Relaxed surfaces of K2ZrTe3 (P21/m)

Miller indices refer to the conventional cell with roughly a = 9.0 Å, b = 4.3 Å, c = 11.6 Å, beta = 97.0°. A slab's termination, or an adsorbate's site, needn't be the most stable one. Unless it was free, the lattice is the bulk crystal's, which may come from another functional.

A (101) slab (8 K, 12 Te and 4 Zr atoms), relaxed in r2SCAN:
24
Lattice="4.3207 0 0 0 14.9388 0 0 0 26.0757" pbc="T T F"
Te 1.08 7.658 7.786
Te 1.08 3.838 7.91
K 3.241 0.94 8.018
K 3.241 10.517 8.03
Zr 3.241 5.765 8.485
Te 1.08 13.162 8.468
Te 3.241 5.857 11.175
K 1.08 8.565 11.213
Zr 1.08 13.307 11.21
K 1.08 3.151 11.417
Te 3.241 0.356 11.472
Te 3.241 11.296 11.662
Te 1.08 13.128 14.414
Te 1.08 9.129 14.603
K 3.241 6.334 14.659
K 3.241 0.92 14.862
Te 1.08 3.628 14.901
Zr 3.241 11.117 14.866
Zr 1.08 3.72 17.591
Te 3.241 11.262 17.607
K 1.08 13.907 18.045
K 1.08 8.545 18.058
Te 3.241 5.647 18.166
Te 3.241 1.827 18.29

A (11-2) slab (16 K, 24 Te and 8 Zr atoms), relaxed in r2SCAN:
48
Lattice="9.5881 0 0 -4.7503 13.6234 0 0 0 26.0449" pbc="T T F"
K 4.999 11.516 7.734
Te -1.821 9.497 7.769
Te 1.836 13.576 7.765
Te 6.927 4.008 7.879
K 0.061 1.96 7.978
K 0.209 6.666 7.981
K 4.965 6.928 7.968
Te 2.309 9.465 8.065
Te 2.757 4.104 8.54
Te -1.804 13.618 8.462
Zr 0.225 11.216 8.55
Zr 4.961 2.209 8.654
K 7.692 4.177 11.245
K -1.928 8.667 11.217
Te 5.566 11.433 11.22
K 2.932 13.565 11.212
Te 4.874 2.066 11.426
Zr 2.952 4.49 11.45
Te 5.026 6.303 11.435
K 2.908 9.066 11.422
Te 0.197 11.437 11.363
Zr -2.075 13.332 11.365
Te 0.922 2.08 11.641
Te 0.766 6.308 11.7
Te -1.769 13.5 14.345
Te 2.825 4.106 14.404
Zr 0.794 1.695 14.595
Te -1.127 4.12 14.619
K 5.677 10.743 14.623
Te 3.559 13.506 14.61
Zr 1.071 6.476 14.679
Te -1.201 8.372 14.682
K 5.643 2.008 14.8
K 5.653 6.244 14.832
Te 3.018 8.375 14.825
K 0.925 11.141 14.828
Zr -1.214 3.976 17.39
Te 0.99 2.081 17.505
Zr -1.229 8.593 17.495
Te 0.801 6.191 17.583
Te -3.313 10.344 17.98
K 3.686 4.225 18.067
K 3.62 12.88 18.077
K -1.212 13.143 18.064
Te 6.408 2.177 18.166
Te 6.749 6.233 18.28
K 3.586 8.293 18.31
Te 0.817 10.311 18.276
